Relaxed structures from a DFT study of the coincidence interface of tetragonal MoSi2(110) with Ti(0001)

They can include metastable forms and reference structures, such as a clean host or a free molecule. Learned potentials proposed many of the starting structures, and made any amorphous part.

A slab (Mo15Si30Ti36), relaxed in r2SCAN with the first 9 atoms held:
81
Lattice="9.0347 0 0 4.4959 7.8367 0 0 0 29.0769" pbc="T T F"
Ti 2.993 1.765 23.077
Ti 6.005 1.765 23.077
Ti 9.016 1.765 23.077
Ti 4.492 4.377 23.077
Ti 7.503 4.377 23.077
Ti 10.515 4.377 23.077
Ti 5.99 6.99 23.077
Ti 9.002 6.99 23.077
Ti 12.013 6.99 23.077
Si 1.893 2.003 7.529
Si 4.089 3.269 7.527
Si 4.145 5.921 7.543
Si 8.661 5.917 7.529
Si 6.334 7.189 7.543
Si 10.852 7.192 7.527
Mo 4.133 0.681 7.627
Mo 8.637 0.689 7.622
Si 6.407 1.998 7.59
Si 8.611 3.275 7.59
Mo 6.381 4.584 7.622
Mo 10.884 4.591 7.628
Si 3.011 0.032 9.769
Si 7.528 0.032 9.778
Si 5.231 1.317 9.813
Si 9.758 1.323 9.78
Mo 2.992 2.636 9.795
Si 5.259 3.95 9.778
Si 9.786 3.955 9.814
Si 7.489 5.241 9.78
Si 12.006 5.241 9.768
Mo 5.24 6.555 9.8
Mo 9.757 6.555 9.795
Mo 7.509 2.636 9.858
Mo 4.112 0.669 12.039
Mo 10.906 4.604 12.035
Si 4.128 5.911 12.027
Si 6.35 7.198 12.034
Mo 8.65 0.663 12.074
Si 1.876 1.962 12.063
Si 6.366 1.975 12.109
Si 4.108 3.314 12.064
Si 8.656 3.301 12.112
Mo 6.365 4.608 12.074
Si 8.617 5.923 12.063
Si 10.9 7.186 12.064
Si 0.852 1.214 14.249
Mo 2.991 2.643 14.204
Si 7.458 5.407 14.249
Mo 9.763 6.551 14.204
Si 5.189 1.293 14.282
Mo 7.511 2.638 14.299
Si 9.842 3.988 14.301
Si 5.132 4.067 14.267
Si 12.063 7.699 14.267
Ti 3.138 0.105 15.649
Ti 11.884 5.171 15.733
Ti 6.06 0.058 16.4
Ti 10.458 2.553 16.408
Ti 4.552 2.662 16.4
Ti 8.904 5.236 16.408
Ti 0.014 0.023 16.452
Ti 6.008 5.272 16.452
Ti 7.522 2.644 16.761
Ti 10.548 4.397 18.549
Ti 6.097 7.052 18.521
Ti 3 1.681 18.574
Ti 4.398 4.422 18.552
Ti 12.006 6.886 18.552
Ti 8.932 7.038 18.574
Ti 5.967 1.743 18.736
Ti 9.04 1.717 18.74
Ti 7.473 4.422 18.74
Ti 3.007 0.029 20.91
Ti 12.016 5.247 20.924
Ti 6.021 0 20.958
Ti 7.515 2.64 21.007
Ti 4.482 2.658 20.958
Ti 10.552 2.661 20.961
Ti 5.973 5.273 20.97
Ti 9.044 5.264 20.961
Ti 4.493 7.829 20.97

A slab (Mo17Si34Ti36), relaxed in r2SCAN with the first 9 atoms held:
87
Lattice="9.0347 0 0 4.4959 7.8367 0 0 0 29.0769" pbc="T T F"
Ti 1.494 0.887 23.077
Ti 4.506 0.887 23.077
Ti 7.517 0.887 23.077
Ti 2.993 3.499 23.077
Ti 6.004 3.499 23.077
Ti 9.016 3.499 23.077
Ti 4.491 6.111 23.077
Ti 7.503 6.111 23.077
Ti 10.514 6.111 23.077
Si 7.3 6.245 6.549
Si 2.879 1.073 6.606
Si 7.404 1.07 6.574
Si 5.07 2.342 6.616
Si 9.597 2.338 6.582
Si 5.117 4.979 6.573
Si 9.656 4.98 6.587
Si 11.848 6.255 6.589
Mo 9.614 7.588 6.642
Mo 2.842 3.657 6.69
Mo 7.353 3.658 6.659
Mo 5.091 7.577 6.669
Si 8.496 6.93 8.737
Si 1.701 0.396 8.822
Si 6.22 0.388 8.811
Mo 8.497 1.702 8.839
Si 6.236 3.016 8.836
Si 8.466 4.301 8.805
Mo 6.215 5.609 8.846
Si 3.978 6.927 8.841
Mo 3.972 1.712 8.882
Si 1.742 3.021 8.866
Si 3.968 4.305 8.854
Mo 10.757 5.619 8.85
Si 7.302 6.415 10.901
Si 7.381 1.083 11.022
Mo 7.39 3.641 11.033
Si 9.665 4.902 11.022
Mo 9.574 7.556 10.975
Si 9.592 2.312 11.128
Mo 5.076 7.601 11.08
Si 2.838 1.053 11.188
Si 5.109 2.381 11.248
Mo 2.85 3.67 11.162
Si 11.848 6.272 11.181
Si 5.195 4.928 11.275
Si 8.113 5.347 12.812
Si 6.178 0.359 12.919
Si 1.687 2.915 13.211
Mo 4.406 6.173 13.342
Mo 8.422 1.509 13.378
Mo 3.935 1.643 13.45
Mo 10.556 5.515 13.454
Si 1.629 0.49 13.688
Mo 6.293 3.862 13.784
Si 8.783 3.741 14.409
Si 3.712 3.993 14.412
Si 8.926 7.182 14.361
Si 6.641 6.194 14.556
Si 6.148 1.68 14.814
Si 11.816 7.35 14.768
Ti 1.637 2.593 15.823
Ti 4.831 7.728 16.118
Ti 3.023 0.062 16.325
Ti 9.024 5.423 16.352
Ti 11.928 5.433 16.448
Ti 4.495 2.554 16.46
Ti 7.73 2.652 16.466
Ti 5.751 4.951 16.454
Ti 5.941 0.07 16.8
Ti 1.486 1.109 18.424
Ti 7.441 6.1 18.538
Ti 7.73 0.856 18.62
Ti 3.02 3.559 18.565
Ti 9.124 3.63 18.597
Ti 4.497 6.174 18.594
Ti 6.022 3.301 18.665
Ti 4.357 0.889 18.753
Ti 10.465 6.079 18.755
Ti 10.544 2.659 20.886
Ti 5.998 5.199 20.949
Ti 9.04 0.02 20.952
Ti 6.053 0.079 20.956
Ti 4.444 2.642 20.992
Ti 7.565 2.603 20.967
Ti 12.024 5.221 20.977
Ti 8.949 5.262 20.976
Ti 7.428 7.806 20.959

A slab (Mo16Si32Ti36), relaxed in r2SCAN with the first 9 atoms held:
84
Lattice="9.0347 0 0 4.4959 7.8367 0 0 0 29.0769" pbc="T T F"
Ti 2.998 1.756 23.077
Ti 6.01 1.756 23.077
Ti 9.021 1.756 23.077
Ti 4.497 4.368 23.077
Ti 7.508 4.368 23.077
Ti 10.52 4.368 23.077
Ti 5.995 6.981 23.077
Ti 9.007 6.981 23.077
Ti 12.019 6.981 23.077
Mo 4.15 0.679 7.332
Si 1.913 1.997 7.266
Si 6.437 2.004 7.279
Si 4.106 3.272 7.266
Si 8.617 3.266 7.281
Mo 10.903 4.59 7.333
Si 4.16 5.918 7.251
Si 8.676 5.919 7.266
Si 6.354 7.189 7.252
Si 10.873 7.187 7.266
Mo 8.66 0.679 7.352
Mo 6.394 4.591 7.352
Si 3.037 0.035 9.479
Si 7.546 0.037 9.514
Si 5.267 1.326 9.49
Si 9.77 1.325 9.514
Mo 3.009 2.634 9.529
Si 5.283 3.945 9.514
Si 9.787 3.944 9.492
Si 7.506 5.232 9.514
Si 12.016 5.235 9.48
Mo 5.257 6.553 9.513
Mo 9.774 6.553 9.529
Mo 7.527 2.635 9.556
Mo 4.169 0.69 11.739
Mo 10.884 4.579 11.74
Si 4.151 5.912 11.712
Si 6.36 7.192 11.709
Mo 8.66 0.676 11.803
Si 1.873 1.984 11.797
Si 4.146 3.286 11.797
Mo 6.391 4.593 11.803
Si 8.645 5.891 11.797
Si 10.905 7.215 11.797
Si 6.409 1.987 11.872
Si 8.645 3.283 11.872
Si 2.998 0.012 13.741
Si 3.018 5.256 13.752
Mo 3.009 2.643 13.978
Mo 9.781 6.549 13.978
Mo 5.253 6.551 13.958
Mo 7.528 2.635 14.091
Si 0.807 1.269 14.179
Si 5.204 1.289 14.156
Si 5.228 3.992 14.179
Si 9.842 3.976 14.16
Si 7.494 5.323 14.179
Si 12.056 7.802 14.179
Ti 2.991 0.008 16.171
Ti 12.039 5.248 16.195
Ti 6.027 0.08 16.357
Ti 9.038 0.069 16.408
Ti 4.564 2.605 16.357
Ti 10.474 2.612 16.359
Ti 6.053 5.223 16.408
Ti 8.974 5.202 16.359
Ti 7.522 2.632 16.642
Ti 2.998 1.688 18.562
Ti 4.447 4.382 18.575
Ti 10.557 4.39 18.563
Ti 12.005 6.931 18.575
Ti 6.06 7.018 18.589
Ti 8.948 7.014 18.562
Ti 5.982 1.74 18.67
Ti 9.048 1.747 18.679
Ti 7.513 4.396 18.679
Ti 3.017 0.023 20.935
Ti 12.03 5.243 20.943
Ti 6.022 0 20.96
Ti 9.027 0.001 20.962
Ti 1.514 2.641 20.957
Ti 4.492 2.641 20.96
Ti 7.52 2.631 20.992
Ti 5.989 5.246 20.962
Ti 9.036 5.253 20.957

A periodic cell (Mo24Si48Ti36), relaxed in r2SCAN with the first 21 atoms held:
108
Lattice="9.0347 0 0 4.4959 7.8367 0 -0.3944 -0.2284 22.7739" pbc="T T T"
Si 1.901 1.901 0.975
Si 4.163 3.229 0.976
Si 8.587 3.247 0.997
Si 4.188 5.932 1
Si 8.588 5.955 0.975
Si 10.866 7.255 0.976
Mo 10.899 4.587 1.058
Mo 4.139 0.671 1.189
Mo 8.647 0.674 1.171
Mo 6.385 4.58 1.171
Si 6.376 1.967 1.397
Si 6.398 7.212 1.402
Ti 10.515 4.364 21.28
Ti 2.944 1.772 21.521
Ti 8.995 6.924 21.521
Ti 9.065 1.795 21.571
Ti 4.445 4.383 21.579
Ti 7.566 4.385 21.571
Ti 12.006 6.927 21.579
Ti 5.987 1.741 21.733
Ti 5.987 6.974 21.743
Si 9.786 3.942 3.281
Si 2.979 5.232 3.282
Si 3.039 0.034 3.437
Si 7.527 0.01 3.355
Si 0.745 1.329 3.356
Si 5.24 1.309 3.437
Mo 3.001 2.632 3.35
Mo 7.543 2.643 3.41
Si 5.252 3.939 3.355
Si 7.517 5.237 3.356
Mo 5.226 6.534 3.408
Mo 9.769 6.545 3.35
Mo 8.654 0.669 5.641
Si 1.883 1.99 5.622
Si 4.113 3.281 5.622
Si 8.644 3.28 5.647
Mo 6.384 4.589 5.641
Mo 10.899 4.586 5.62
Si 4.118 5.892 5.634
Si 8.656 5.895 5.622
Si 6.363 7.192 5.644
Si 10.885 7.187 5.622
Mo 4.139 0.671 5.65
Si 6.412 1.988 5.657
Si 3.023 0.025 7.89
Si 7.535 0.03 7.912
Si 0.73 1.322 7.912
Si 5.268 1.325 7.9
Mo 3.002 2.628 7.892
Mo 7.522 2.63 7.914
Si 5.273 3.936 7.912
Si 9.777 3.937 7.886
Si 2.974 5.229 7.876
Si 7.503 5.227 7.912
Mo 5.247 6.546 7.883
Mo 9.767 6.548 7.892
Mo 4.16 0.683 10.125
Mo 10.877 4.574 10.123
Si 4.146 5.908 10.096
Si 6.347 7.183 10.097
Mo 8.651 0.671 10.183
Si 1.869 1.98 10.178
Si 4.134 3.278 10.178
Mo 6.384 4.585 10.183
Si 8.641 5.888 10.178
Si 10.893 7.207 10.178
Si 6.407 1.985 10.252
Si 8.634 3.275 10.252
Si 2.988 0.005 12.132
Si 3.01 5.25 12.137
Mo 5.247 6.546 12.344
Mo 3.001 2.637 12.363
Mo 9.774 6.543 12.363
Si 5.198 1.284 12.535
Mo 7.521 2.63 12.476
Si 9.834 3.97 12.537
Si 7.555 -0.039 12.558
Si 0.798 1.262 12.559
Si 5.223 3.988 12.558
Si 7.485 5.316 12.559
Ti 3.005 0.014 14.564
Ti 3.006 5.248 14.574
Ti 6.022 0.064 14.73
Ti 1.428 2.604 14.737
Ti 4.549 2.607 14.73
Ti 8.962 5.194 14.737
Ti -0.002 0.065 14.787
Ti 6.048 5.218 14.787
Ti 7.513 2.626 15.028
Ti 10.557 4.388 16.925
Ti 3.004 1.689 16.956
Ti 4.468 4.367 16.971
Ti 6.036 7.003 17.007
Ti 8.953 7.017 16.956
Ti 12.004 6.955 16.971
Ti 5.965 1.729 17.075
Ti 9.02 1.728 17.077
Ti 7.485 4.379 17.077
Ti 1.509 2.61 19.23
Ti 3.029 5.261 19.234
Ti 9.008 5.262 19.23
Ti 2.958 -0.012 19.301
Ti 6.024 0.034 19.337
Ti 4.525 2.623 19.337
Ti 0.04 -0.027 19.352
Ti 7.471 2.601 19.384
Ti 5.99 5.3 19.352

A slab (Mo24Si48Ti36), relaxed in r2SCAN with the first 21 atoms held:
108
Lattice="9.0347 0 0 4.4959 7.8367 0 0 0 33.768" pbc="T T F"
Ti 10.515 4.364 13.215
Ti 2.944 1.771 13.456
Ti 9.066 1.795 13.506
Ti 4.446 4.382 13.514
Ti 7.566 4.385 13.506
Ti 8.995 6.923 13.456
Ti 12.007 6.926 13.514
Ti 5.987 1.741 13.669
Ti 5.987 6.974 13.678
Si 1.507 1.672 15.684
Si 3.768 3.001 15.685
Si 8.193 3.018 15.707
Si 3.793 5.703 15.71
Si 8.194 5.726 15.684
Si 10.471 7.026 15.685
Mo 10.505 4.358 15.768
Mo 3.745 0.443 15.899
Mo 8.253 0.445 15.881
Mo 5.99 4.351 15.881
Si 5.981 1.738 16.106
Si 6.004 6.983 16.111
Ti 2.997 0.009 6.735
Ti 12.035 5.244 6.733
Ti 6.009 0.019 6.808
Ti 9.041 0.014 6.8
Ti 4.505 2.617 6.808
Ti 7.508 2.622 6.754
Ti 10.522 2.603 6.814
Ti 6.009 5.249 6.8
Ti 8.992 5.246 6.814
Ti 3.012 1.707 8.901
Ti 6.032 1.767 8.933
Ti 8.96 1.758 8.91
Ti 7.481 4.312 8.91
Ti 4.476 4.375 8.892
Ti 10.553 4.385 8.862
Ti 6.018 6.992 8.93
Ti 8.973 7.014 8.901
Ti 12.016 6.956 8.892
Ti 10.519 2.596 11.173
Ti 8.984 5.247 11.173
Ti 3.029 5.261 11.204
Ti 6.027 0.054 11.281
Ti 4.544 2.615 11.281
Ti 7.475 2.603 11.312
Ti 6.001 5.296 11.291
Ti 4.539 7.821 11.291
Ti 7.441 7.816 11.277
Si 9.394 3.714 17.991
Si 11.62 5.004 17.992
Si 4.844 1.079 18.146
Si 9.386 1.1 18.064
Mo 2.607 2.403 18.063
Mo 7.149 2.414 18.121
Si 4.857 3.71 18.063
Si 7.123 5.008 18.064
Mo 4.833 6.305 18.121
Mo 9.375 6.316 18.063
Si 7.14 7.641 18.148
Si 11.629 7.618 18.063
Si 1.489 1.761 20.33
Si 3.719 3.053 20.33
Mo 10.508 4.36 20.336
Si 8.262 5.667 20.33
Si 10.492 6.958 20.33
Mo 3.743 0.441 20.365
Mo 8.26 0.441 20.351
Si 6.014 1.756 20.361
Si 8.255 3.054 20.351
Mo 5.99 4.36 20.351
Si 3.726 5.664 20.353
Si 5.968 6.963 20.362
Si 4.864 1.091 22.617
Si 9.38 1.091 22.606
Mo 2.608 2.4 22.607
Mo 7.128 2.402 22.611
Si 4.87 3.711 22.606
Si 9.393 3.714 22.603
Si 7.111 5.008 22.606
Si 11.623 5.005 22.603
Mo 4.853 6.317 22.612
Mo 9.373 6.319 22.607
Si 7.117 7.628 22.617
Si 11.636 7.628 22.606
Mo 3.743 0.441 24.857
Mo 8.26 0.441 24.855
Si 1.497 1.757 24.891
Si 6.015 1.757 24.893
Si 3.719 3.044 24.891
Si 8.238 3.045 24.892
Mo 5.991 4.359 24.855
Mo 10.508 4.359 24.855
Si 3.744 5.674 24.892
Si 8.262 5.675 24.891
Si 5.966 6.962 24.894
Si 10.484 6.962 24.891
Mo 2.607 2.401 27.048
Mo 7.126 2.4 27.048
Mo 4.855 6.318 27.049
Mo 9.373 6.318 27.048
Si 4.84 1.077 27.126
Si 9.357 1.077 27.124
Si 4.894 3.724 27.124
Si 9.41 3.724 27.123
Si 7.088 4.994 27.124
Si 11.604 4.994 27.126
Si 7.143 7.643 27.129
Si 11.659 7.643 27.124

A slab (Mo24Si48Ti36, net moment 10 μB), relaxed in r2SCAN with the first 21 atoms held:
108
Lattice="9.0347 0 0 4.4959 7.8367 0 0 0 33.768" pbc="T T F"
Ti 10.516 4.363 13.215
Ti 2.945 1.771 13.456
Ti 9.066 1.794 13.506
Ti 4.446 4.381 13.514
Ti 7.566 4.384 13.506
Ti 8.995 6.923 13.456
Ti 12.007 6.926 13.514
Ti 5.987 1.74 13.669
Ti 5.987 6.973 13.678
Si 1.507 1.672 15.684
Si 3.769 3 15.685
Si 8.193 3.018 15.707
Si 3.794 5.703 15.71
Si 8.194 5.725 15.684
Si 10.472 7.026 15.685
Mo 10.506 4.357 15.768
Mo 3.746 0.442 15.899
Mo 8.253 0.444 15.881
Mo 5.991 4.351 15.881
Si 5.982 1.737 16.106
Si 6.004 6.983 16.111
Ti 2.998 0.009 6.708
Ti 7.508 2.621 6.704
Ti 12.026 5.238 6.7
Ti 6.013 0.015 6.757
Ti 9.026 0.01 6.759
Ti 4.503 2.621 6.757
Ti 10.52 2.613 6.766
Ti 5.998 5.237 6.759
Ti 9 5.238 6.766
Ti 3.011 1.708 8.891
Ti 6.033 1.767 8.914
Ti 8.958 1.757 8.898
Ti 7.48 4.309 8.898
Ti 4.472 4.372 8.89
Ti 10.551 4.383 8.867
Ti 6.013 6.988 8.918
Ti 8.974 7.011 8.891
Ti 12.012 6.953 8.89
Ti 10.52 2.593 11.175
Ti 8.983 5.248 11.175
Ti 3.029 5.26 11.206
Ti 6.026 0.05 11.284
Ti 4.54 2.615 11.284
Ti 7.479 2.604 11.309
Ti 6.002 5.294 11.295
Ti 4.538 7.822 11.295
Ti 7.441 7.815 11.28
Si 9.394 3.714 17.991
Si 11.621 5.003 17.992
Si 4.844 1.078 18.146
Si 9.386 1.099 18.064
Mo 2.607 2.403 18.063
Mo 7.149 2.413 18.121
Si 4.858 3.71 18.063
Si 7.123 5.008 18.064
Mo 4.833 6.305 18.121
Mo 9.376 6.316 18.063
Si 7.14 7.641 18.148
Si 11.629 7.617 18.063
Si 1.489 1.76 20.33
Si 3.719 3.052 20.329
Mo 10.508 4.359 20.335
Si 8.262 5.666 20.33
Si 10.492 6.957 20.329
Mo 3.743 0.441 20.365
Mo 8.26 0.44 20.351
Si 6.014 1.756 20.361
Si 8.255 3.054 20.351
Mo 5.99 4.359 20.351
Si 3.726 5.664 20.352
Si 5.968 6.962 20.362
Si 4.865 1.09 22.616
Si 9.38 1.09 22.606
Mo 2.608 2.399 22.606
Mo 7.128 2.401 22.611
Si 4.87 3.71 22.606
Si 9.393 3.713 22.602
Si 7.111 5.007 22.606
Si 11.624 5.005 22.602
Mo 4.853 6.316 22.611
Mo 9.373 6.318 22.606
Si 7.117 7.627 22.616
Si 11.636 7.628 22.606
Mo 3.743 0.44 24.857
Mo 8.26 0.44 24.855
Si 1.497 1.756 24.89
Si 6.015 1.757 24.893
Si 3.719 3.043 24.89
Si 8.238 3.044 24.891
Mo 5.991 4.359 24.855
Mo 10.508 4.359 24.854
Si 3.744 5.674 24.892
Si 8.262 5.674 24.89
Si 5.966 6.961 24.893
Si 10.485 6.961 24.89
Mo 2.608 2.4 27.047
Mo 7.126 2.4 27.049
Mo 4.856 6.318 27.049
Mo 9.374 6.317 27.047
Si 4.84 1.076 27.126
Si 9.357 1.075 27.124
Si 4.894 3.723 27.124
Si 9.411 3.723 27.124
Si 7.087 4.994 27.124
Si 11.605 4.994 27.124
Si 7.142 7.642 27.126
Si 11.659 7.642 27.124

A slab (Mo24Si48Ti36), relaxed in r2SCAN with the first 21 atoms held:
108
Lattice="9.0347 0 0 4.4959 7.8367 0 0 0 33.8942" pbc="T T F"
Ti 10.515 4.364 15.648
Ti 2.944 1.772 15.889
Ti 9.066 1.795 15.939
Ti 4.445 4.382 15.947
Ti 7.566 4.385 15.939
Ti 8.995 6.924 15.889
Ti 12.007 6.927 15.947
Ti 5.987 1.741 16.101
Ti 5.987 6.974 16.111
Si 1.507 1.673 18.117
Si 3.768 3.001 18.118
Si 8.192 3.019 18.139
Si 3.793 5.704 18.142
Si 8.194 5.726 18.117
Si 10.471 7.027 18.118
Mo 10.505 4.358 18.2
Mo 3.745 0.443 18.332
Mo 8.253 0.445 18.313
Mo 5.99 4.352 18.313
Si 5.981 1.738 18.539
Si 6.003 6.984 18.544
Si 11.798 5.839 5.917
Si 7.294 7.165 5.925
Mo 9.622 6.814 6.794
Mo 5.145 6.079 6.904
Mo 8.519 2.606 7.022
Si 6.087 3.33 6.952
Mo 3.678 3.695 6.982
Si 1.152 0.679 7.081
Si 10.204 4.42 7.074
Si 7.597 0.026 7.204
Si 7.672 5.155 7.226
Si 3.863 1.208 7.26
Ti 11.92 5.461 8.713
Ti 1.612 2.535 8.776
Ti 7.32 7.331 8.862
Ti 5.686 0.083 9.027
Ti 5.78 5.085 9.114
Ti 7.491 2.53 9.184
Ti 4.443 2.696 9.325
Ti 0.042 0.012 9.373
Ti 9.049 5.114 9.407
Ti 2.814 1.526 11.295
Ti 10.74 4.156 11.294
Ti 11.8 6.895 11.307
Ti 6.118 1.669 11.426
Ti 7.282 4.28 11.435
Ti 6.128 6.846 11.446
Ti 9.009 1.939 11.462
Ti 4.44 4.549 11.487
Ti 9.004 7.127 11.454
Ti 8.995 5.171 13.483
Ti 1.522 2.586 13.621
Ti 4.45 2.552 13.58
Ti 11.993 5.332 13.628
Ti 4.484 7.785 13.596
Ti 6.066 0.069 13.742
Ti 7.406 7.835 13.73
Ti 7.417 2.639 13.778
Ti 6.024 5.301 13.78
Si 9.393 3.714 20.424
Si 11.622 5.004 20.425
Si 9.386 1.101 20.496
Mo 2.606 2.403 20.493
Si 4.857 3.71 20.494
Si 7.123 5.009 20.496
Mo 9.375 6.317 20.493
Si 11.628 7.618 20.497
Si 4.844 1.08 20.579
Mo 7.149 2.414 20.553
Mo 4.832 6.305 20.553
Si 7.139 7.641 20.581
Mo 3.743 0.44 22.794
Mo 8.26 0.44 22.78
Si 1.486 1.758 22.76
Si 6.01 1.754 22.792
Si 3.723 3.054 22.759
Si 8.258 3.056 22.782
Mo 5.99 4.359 22.78
Mo 10.508 4.359 22.764
Si 3.723 5.661 22.783
Si 8.259 5.663 22.76
Si 5.971 6.964 22.793
Si 10.496 6.959 22.759
Mo 2.609 2.398 25.018
Mo 7.129 2.4 25.027
Mo 4.854 6.315 25.027
Mo 9.373 6.318 25.018
Si 4.857 1.084 25.066
Si 9.372 1.083 25.056
Si 4.88 3.714 25.056
Si 9.401 3.716 25.051
Si 7.103 5.001 25.056
Si 11.616 4.999 25.051
Si 7.126 7.631 25.066
Si 11.645 7.632 25.056
Mo 3.744 0.439 27.218
Mo 8.261 0.439 27.216
Mo 5.992 4.357 27.216
Mo 10.509 4.357 27.212
Si 1.512 1.763 27.286
Si 6.032 1.764 27.295
Si 3.705 3.033 27.286
Si 8.226 3.035 27.291
Si 3.757 5.679 27.291
Si 8.278 5.68 27.286
Si 5.952 6.95 27.295
Si 10.471 6.95 27.286
